Relaxed surfaces of PdF2 (P42/mnm)

Miller indices refer to the conventional cell with roughly a = 5.0 Å, c = 3.4 Å. A slab's termination, or an adsorbate's site, needn't be the most stable one. Unless it was free, the lattice is the bulk crystal's, which may come from another functional.

A (101) slab (16 F and 8 Pd atoms), relaxed in r2SCAN with the first 12 atoms held:
24
Lattice="5.0179 0 0 0 6.0316 0 0 0 24.3198" pbc="T T F"
F 4.02 0.167 6.003
F 3.507 3.183 6.003
Pd 4.961 1.871 6.749
Pd 2.566 4.887 6.749
F 1.515 0.607 7.561
F 0.994 3.622 7.561
F 4.029 1.963 8.674
F 3.498 4.979 8.674
Pd 2.509 0.698 9.518
Pd 0 3.714 9.518
F 1.52 2.45 10.361
F 0.989 5.465 10.361
F 3.482 0.788 11.466
F 4.045 3.804 11.466
Pd 2.522 2.554 12.302
Pd 5.004 5.57 12.302
F 0.958 1.325 13.086
F 1.551 4.341 13.086
F 3.493 2.669 14.26
F 4.034 5.685 14.26
Pd 0.063 1.417 15.037
Pd 2.446 4.433 15.037
F 1.527 0.118 15.773
F 0.982 3.134 15.773

A (101) slab with CO added as an adsorbate (1 C, 32 F, 1 O and 16 Pd atoms), relaxed in r2SCAN with the first 24 atoms held:
50
Lattice="5.0179 6.0316 0 -5.0179 6.0316 0 0 0 24.3198" pbc="T T F"
F -1.511 3.183 6.003
F -0.998 6.199 6.003
F 4.02 6.199 6.003
F -1.511 9.214 6.003
Pd -0.057 1.871 6.749
Pd -2.452 4.887 6.749
Pd 2.566 4.887 6.749
Pd -0.057 7.903 6.749
F 0.994 3.622 7.561
F -3.503 6.638 7.561
F 1.515 6.638 7.561
F 0.994 9.654 7.561
F -0.989 1.963 8.674
F -1.52 4.979 8.674
F 3.498 4.979 8.674
F -0.989 7.994 8.674
Pd 0 3.714 9.518
Pd -2.509 6.73 9.518
Pd 2.509 6.73 9.518
Pd 0 9.746 9.518
F 1.52 2.45 10.361
F -4.029 5.465 10.361
F 0.989 5.465 10.361
F 1.52 8.481 10.361
F -0.978 3.802 11.47
F -1.526 6.824 11.459
F 3.473 6.812 11.475
F -0.975 9.846 11.46
Pd -0.002 5.578 12.305
Pd -2.492 8.588 12.287
Pd 2.506 8.569 12.323
Pd -0.008 11.601 12.299
F 0.981 1.312 13.091
F -3.473 4.334 13.094
F 1.55 4.333 13.091
F 0.949 7.344 13.19
F -0.987 5.626 14.23
F -1.503 8.698 14.206
F -1.496 2.647 14.271
F 4.049 5.681 14.267
Pd 0.096 1.395 15.045
Pd -2.553 4.399 15.033
Pd 2.479 4.409 15.026
Pd -0.015 7.396 15.181
F 1.058 3.083 15.811
F -3.454 6.121 15.802
F 1.547 6.09 15.789
F 1.026 9.147 15.769
C -0.99 7.361 16.906
O -1.429 7.387 17.945

A (101) slab (32 F and 16 Pd atoms), relaxed in r2SCAN with the first 24 atoms held:
48
Lattice="5.0179 6.0316 0 -5.0179 6.0316 0 0 0 24.3198" pbc="T T F"
F -1.511 3.183 6.003
F -0.998 6.199 6.003
F 4.02 6.199 6.003
F -1.511 9.214 6.003
Pd -0.057 1.871 6.749
Pd -2.452 4.887 6.749
Pd 2.566 4.887 6.749
Pd -0.057 7.903 6.749
F 0.994 3.622 7.561
F -3.503 6.638 7.561
F 1.515 6.638 7.561
F 0.994 9.654 7.561
F -0.989 1.963 8.674
F -1.52 4.979 8.674
F 3.498 4.979 8.674
F -0.989 7.994 8.674
Pd 0 3.714 9.518
Pd -2.509 6.73 9.518
Pd 2.509 6.73 9.518
Pd 0 9.746 9.518
F 1.52 2.45 10.361
F -4.029 5.465 10.361
F 0.989 5.465 10.361
F 1.52 8.481 10.361
F -0.964 3.801 11.469
F -1.543 6.817 11.469
F 3.475 6.817 11.469
F -0.964 9.832 11.47
Pd -0.012 5.572 12.301
Pd -2.496 8.588 12.302
Pd 2.524 8.589 12.301
Pd -0.011 11.604 12.303
F 0.954 1.331 13.084
F -3.461 4.346 13.082
F 1.555 4.345 13.082
F 0.956 7.362 13.077
F -1.526 2.664 14.262
F -0.979 5.682 14.26
F 4.039 5.681 14.263
F -1.526 8.696 14.26
Pd 0.065 1.415 15.041
Pd -2.57 4.433 15.038
Pd 2.447 4.431 15.038
Pd 0.067 7.449 15.03
F 0.976 3.139 15.777
F -3.485 6.152 15.778
F 1.536 6.156 15.77
F 0.976 9.17 15.773

A (101) slab (32 F and 16 Pd atoms), relaxed in HSE06+D4 with the first 24 atoms held:
48
Lattice="5.0179 6.0316 0 -5.0179 6.0316 0 0 0 24.3198" pbc="T T F"
F -1.511 3.183 6.003
F -0.998 6.199 6.003
F 4.02 6.199 6.003
F -1.511 9.214 6.003
Pd -0.057 1.871 6.749
Pd -2.452 4.887 6.749
Pd 2.566 4.887 6.749
Pd -0.057 7.903 6.749
F 0.994 3.622 7.561
F -3.503 6.638 7.561
F 1.515 6.638 7.561
F 0.994 9.654 7.561
F -0.989 1.963 8.674
F -1.52 4.979 8.674
F 3.498 4.979 8.674
F -0.989 7.994 8.674
Pd 0 3.714 9.518
Pd -2.509 6.73 9.518
Pd 2.509 6.73 9.518
Pd 0 9.746 9.518
F 1.52 2.45 10.361
F -4.029 5.465 10.361
F 0.989 5.465 10.361
F 1.52 8.481 10.361
F -0.967 3.815 11.46
F -1.542 6.831 11.46
F 3.476 6.831 11.46
F -0.967 9.847 11.46
Pd -0.014 5.581 12.294
Pd -2.495 8.596 12.294
Pd 2.522 8.596 12.294
Pd -0.014 11.612 12.294
F 0.955 1.331 13.081
F -3.464 4.347 13.081
F 1.554 4.347 13.081
F 0.955 7.363 13.081
F -1.527 2.686 14.252
F -0.982 5.702 14.252
F 4.036 5.702 14.252
F -1.527 8.717 14.252
Pd 0.072 1.435 15.027
Pd -2.581 4.451 15.027
Pd 2.437 4.451 15.027
Pd 0.072 7.467 15.027
F 0.984 3.148 15.78
F -3.492 6.164 15.78
F 1.526 6.164 15.78
F 0.984 9.18 15.78

A (101) slab with CO added as an adsorbate (1 C, 32 F, 1 O and 16 Pd atoms), relaxed in HSE06+D4 with the first 24 atoms held:
50
Lattice="5.0179 6.0316 0 -5.0179 6.0316 0 0 0 24.3198" pbc="T T F"
F -1.511 3.183 6.003
F -0.998 6.199 6.003
F 4.02 6.199 6.003
F -1.511 9.214 6.003
Pd -0.057 1.871 6.749
Pd -2.452 4.887 6.749
Pd 2.566 4.887 6.749
Pd -0.057 7.903 6.749
F 0.994 3.622 7.561
F -3.503 6.638 7.561
F 1.515 6.638 7.561
F 0.994 9.654 7.561
F -0.989 1.963 8.674
F -1.52 4.979 8.674
F 3.498 4.979 8.674
F -0.989 7.994 8.674
Pd 0 3.714 9.518
Pd -2.509 6.73 9.518
Pd 2.509 6.73 9.518
Pd 0 9.746 9.518
F 1.52 2.45 10.361
F -4.029 5.465 10.361
F 0.989 5.465 10.361
F 1.52 8.481 10.361
F -0.972 3.83 11.46
F 3.473 6.841 11.462
F -1.533 6.852 11.451
F -0.967 9.873 11.451
Pd -0.004 5.605 12.296
Pd -2.49 8.616 12.281
Pd 2.513 8.597 12.307
Pd -0.007 11.628 12.29
F 0.972 1.338 13.084
F -3.463 4.356 13.083
F 1.559 4.359 13.081
F 0.956 7.368 13.154
F -0.984 5.691 14.224
F -1.511 8.764 14.205
F -1.504 2.701 14.256
F 4.055 5.739 14.253
Pd 0.103 1.456 15.03
Pd -2.568 4.459 15.018
Pd 2.461 4.477 15.012
Pd 0.007 7.461 15.143
F 1.051 3.141 15.815
F -3.456 6.184 15.807
F 1.552 6.16 15.807
F 1.02 9.206 15.795
C -1.001 7.419 16.926
O -1.452 7.446 17.949
